Relaxed surfaces of BiSc3B4O12 (R32)

Miller indices refer to the conventional cell with roughly a = 9.8 Å, c = 7.9 Å. A slab's termination, or an adsorbate's site, needn't be the most stable one. Unless it was free, the lattice is the bulk crystal's, which may come from another functional.

A (10-11) slab (8 B, 2 Bi, 24 O and 6 Sc atoms), relaxed in r2SCAN with the first 19 atoms held:
40
Lattice="6.2488 0 0 -1.4557 6.0769 0 0 0 25.5436" pbc="T T F"
O 5.223 0.519 10.743
O 2.75 2.375 10.679
Sc 4.793 2.495 11.215
B 1.669 2.116 11.491
O 0.588 2.968 11.491
O 4.775 4.595 11.491
B 3.699 5.443 11.491
Sc 0.572 5.066 11.768
O 2.594 5.108 12.24
O 1.669 1.004 12.304
O 4.364 2.344 13.24
O 0.213 4.961 13.853
B 4.431 1.281 14.111
O 5.537 0.466 14.203
Sc 1.309 0.902 14.386
Bi 3.337 4.231 14.386
O 1.263 2.969 14.57
B 0.213 3.855 14.662
O 3.356 1.023 14.919
O -0.736 4.441 7.563
O 3.043 0.89 8.093
O 0.757 2.664 8.252
B -0.433 3.337 8.313
Bi 6.214 0.06 8.602
Sc 2.72 2.787 8.687
O 2.682 4.933 8.758
B 1.613 5.837 8.829
O 4.818 2.849 9.155
O 0.544 5.589 9.727
O -0.859 3.641 15.495
O 1.311 0.546 16.509
O 2.432 4.748 16.514
Sc 3.379 0.664 16.901
B 0.203 0.223 17.327
B 2.241 3.587 17.303
O 5.366 1.105 17.359
O 3.303 2.693 17.383
Sc 5.398 3.294 17.503
O 1.07 3.367 17.907
O 4.981 5.153 18.026

A (10-10) slab (16 B, 4 Bi, 48 O and 12 Sc atoms), relaxed in r2SCAN with the first 30 atoms held:
80
Lattice="7.9098 0 0 0 9.8126 0 0 0 26.6788" pbc="T T F"
O 3.955 7.811 11.289
O 1.221 2.932 11.762
B 6.591 0.466 11.923
Bi 2.637 4.906 11.923
B 6.591 4.906 11.923
O 6.591 6.283 11.923
O 6.591 8.909 11.923
Sc 2.637 9.343 11.923
O 4.053 2.932 12.085
O 1.318 7.811 12.557
B 1.318 2.22 12.935
Sc 5.273 7.594 12.933
O 1.416 0.847 12.965
O 6.494 1.127 13.126
O 6.591 4.218 13.115
O 4.053 6.034 13.552
O 3.955 9.124 13.564
Sc 5.273 2.688 13.746
O 1.221 5.754 13.714
B 1.318 7.126 13.743
O 1.318 2.905 14.122
O 6.494 7.838 14.594
Bi 0 0 14.756
B 3.955 0 14.756
O 3.955 1.377 14.756
O 3.955 4.003 14.756
Sc 0 4.437 14.756
B 3.955 5.373 14.756
O 1.416 7.838 14.917
O 6.591 2.905 15.39
O 3.674 4.005 7.513
Sc 2.298 2.893 8.186
O 2.953 0.744 8.371
O 6.752 5.796 8.636
O 5.893 2.47 8.739
O 0.596 4.109 8.713
O 0.862 1.425 8.946
Sc 4.95 4.245 8.924
B 6.294 7.111 8.888
B 1.818 0.459 9.147
Bi 5.173 0.505 9.054
O 4.925 7.351 9.079
O 7.123 8.133 9.059
B 0.142 5.327 9.152
O 3.359 3.075 9.897
Sc 7.626 2.69 10.06
O 0.819 6.047 10.074
O 1.648 9.27 10.102
B 4.258 6.959 10.248
O 3.995 5.631 10.308
O 6.633 1.096 10.744
O 6.484 4.199 10.756
Sc 0.106 7.789 10.838
O 3.92 0.924 10.871
B 3.754 2.289 10.947
B 6.792 7.195 15.732
Sc 2.531 2.882 15.84
O 6.627 5.831 15.808
O 3.914 6.003 15.935
O 4.062 9.106 15.923
O 6.551 0.724 16.371
B 6.288 2.052 16.431
O 1.818 1.141 16.605
O 0.989 4.363 16.576
Sc 2.92 7.596 16.619
O 7.188 7.982 16.782
B 2.495 0.421 17.527
B 0.819 5.366 17.532
O 5.621 2.445 17.6
O 3.424 3.227 17.62
Bi 5.373 5.411 17.625
O 1.775 6.331 17.733
B 4.252 2.204 17.791
Sc 5.596 9.152 17.754
O 4.653 7.377 17.94
O 3.794 0.89 18.042
O 2.041 9.015 17.966
O 7.593 5.65 18.308
Sc 0.339 7.799 18.493
O 6.872 8.911 19.166

A (01-12) slab (12 B, 3 Bi, 36 O and 9 Sc atoms), relaxed in r2SCAN with the first 27 atoms held:
60
Lattice="6.2488 0 0 0 9.8126 0 0 0 26.7561" pbc="T T F"
O 4.205 5.595 11.129
Bi 0 0 11.632
O 3.124 0.903 11.632
O 3.124 3.53 11.632
B 3.124 4.906 11.632
Sc 0 5.376 11.632
B 3.124 9.346 11.632
O 2.044 5.595 12.135
O 2.075 8.685 12.228
O 0.744 1.975 12.847
O 6.23 6.908 13.095
O 5.819 4.059 13.178
Sc 2.765 2.218 13.253
B 5.887 2.686 13.254
Sc 2.028 7.125 13.596
B 5.155 7.593 13.595
O 5.223 8.965 13.671
O 4.812 2.001 13.755
O 4.049 6.881 14.002
O 2.718 3.779 14.621
O 2.75 0.688 14.714
B 1.669 0 15.217
Sc 4.793 0.469 15.217
B 1.669 4.44 15.217
Bi 4.793 4.906 15.217
O 1.669 5.81 15.217
O 1.669 8.436 15.217
O 6.01 4.389 7.476
B 4.786 4.615 8.051
O 4.239 5.868 8.103
Bi 1.652 4.732 8.334
O 4.016 3.586 8.592
O 1.676 2.24 9.348
O 2.06 6.884 9.257
Sc 4.116 7.025 9.7
B 0.967 7.615 9.721
O 0.92 8.953 9.791
B 0.524 2.663 9.927
Sc 3.6 2.3 10.048
O 0.499 4.063 10.137
O 6.144 6.831 10.121
O 5.679 1.91 10.283
O 4.124 8.705 10.934
O 0.605 0.681 15.761
O 0.601 3.809 15.78
O 5.513 6.744 16.518
O 4.516 8.908 16.627
O 4.77 2.051 16.686
Sc 1.269 7.054 16.749
B 4.448 7.612 16.819
Sc 0.575 2.343 17.182
B 3.641 2.669 17.152
O 3.711 4.104 17.183
O 3.297 6.998 17.344
O 2.511 2.075 17.527
O 1.236 5.83 18.483
O 0.279 3.65 18.648
Sc 3.37 5.421 18.578
B 0.121 4.98 18.82
O 5.185 5.535 19.259

A (11-23) slab (20 B, 5 Bi, 60 O and 15 Sc atoms), relaxed in r2SCAN with the first 35 atoms held:
100
Lattice="6.2488 0 0 1.4557 15.1493 0 0 0 26.0913" pbc="T T F"
Sc 5.676 13.003 11.139
B 4.58 5.162 11.251
B 2.55 13.457 11.251
Bi 1.456 5.616 11.361
O 2.482 14.809 11.502
O 4.58 6.493 11.575
O 1.474 12.673 11.575
O 3.53 4.379 11.674
O 1.437 2.447 12.095
O 4.58 9.045 12.197
O 5.661 11.17 12.197
B 4.58 10.382 12.523
Sc 3.484 2.539 12.634
Sc 1.456 10.838 12.634
B 0.362 2.994 12.743
O 5.63 14.195 12.838
O 5.505 2.206 12.97
O 2.2 7.246 13.01
O 0.429 4.309 13.142
O 3.499 10.932 13.174
Sc 4.221 7.387 13.462
B 1.094 7.842 13.573
B 4.58 14.696 13.573
Bi 0 0 13.684
O 1.026 9.193 13.824
O 3.124 0.878 13.898
O 6.267 7.058 13.898
O 3.53 13.913 13.996
O 1.437 11.981 14.417
O 3.124 3.429 14.519
O 4.205 5.555 14.519
B 3.124 4.767 14.845
Sc 6.249 5.223 14.956
Sc 3.484 12.073 14.956
B 6.61 12.528 15.066
O 4.56 13.696 7.501
O 6.054 5.064 7.582
O 1.079 7.072 7.56
B 6.152 6.396 7.809
O 2.228 13.234 7.983
B 3.356 14.131 8.011
Sc 2.898 6.835 8.176
O 1.13 10.436 8.246
Sc 6.405 13.697 8.184
O 3.737 3.442 8.426
O 5.019 7.059 8.373
O 1.721 0.177 8.588
Sc 5.677 3.594 8.819
B 2.599 3.893 8.943
B 6.251 10.749 8.925
Bi 2.978 11.26 8.994
O 1.488 3.142 9.218
O 2.49 5.277 9.289
O 5.241 9.914 9.27
O 6.076 12.102 9.29
O 2.976 8.18 9.665
O 5.661 1.652 9.779
O 6.098 14.667 9.874
B 4.603 0.897 10.17
Sc 1.481 1.287 10.193
Sc 5.056 8.159 10.244
B 1.902 8.705 10.363
O 5.646 4.669 10.537
O 0.82 7.907 10.622
O 3.629 12.848 10.634
O 3.524 1.388 10.843
O 2.008 10.018 10.773
O 3.991 8.484 15.199
O 0.617 1.689 15.382
O 5.489 11.809 15.362
O 6.695 13.873 15.418
O 2.052 5.312 15.503
Sc 2.658 1.746 15.853
B 5.781 2.239 15.999
B 3.061 9.044 15.989
O 5.644 3.626 16.162
O 3.062 10.415 16.226
Bi 6.269 9.478 16.321
O 4.728 1.515 16.49
O 2.057 8.351 16.665
O 6.359 6.318 16.772
O 3.019 12.984 16.849
O 4.189 15.061 16.862
Sc 2.145 6.333 17.231
B 3.035 14.373 17.174
Sc 6.285 14.619 17.252
B 5.278 6.897 17.392
O 2.424 2.921 17.496
O 4.205 6.056 17.651
O 5.265 8.201 17.734
O 1.947 14.929 17.706
Sc 2.771 11.385 17.945
O 6.932 10.881 18.006
Bi 4.628 3.851 18.133
B 1.538 3.682 18.274
B 5.822 11.729 18.367
O 6.054 13.054 18.409
O 1.964 4.945 18.599
O 4.595 11.166 18.591
O 0.336 3.205 18.694
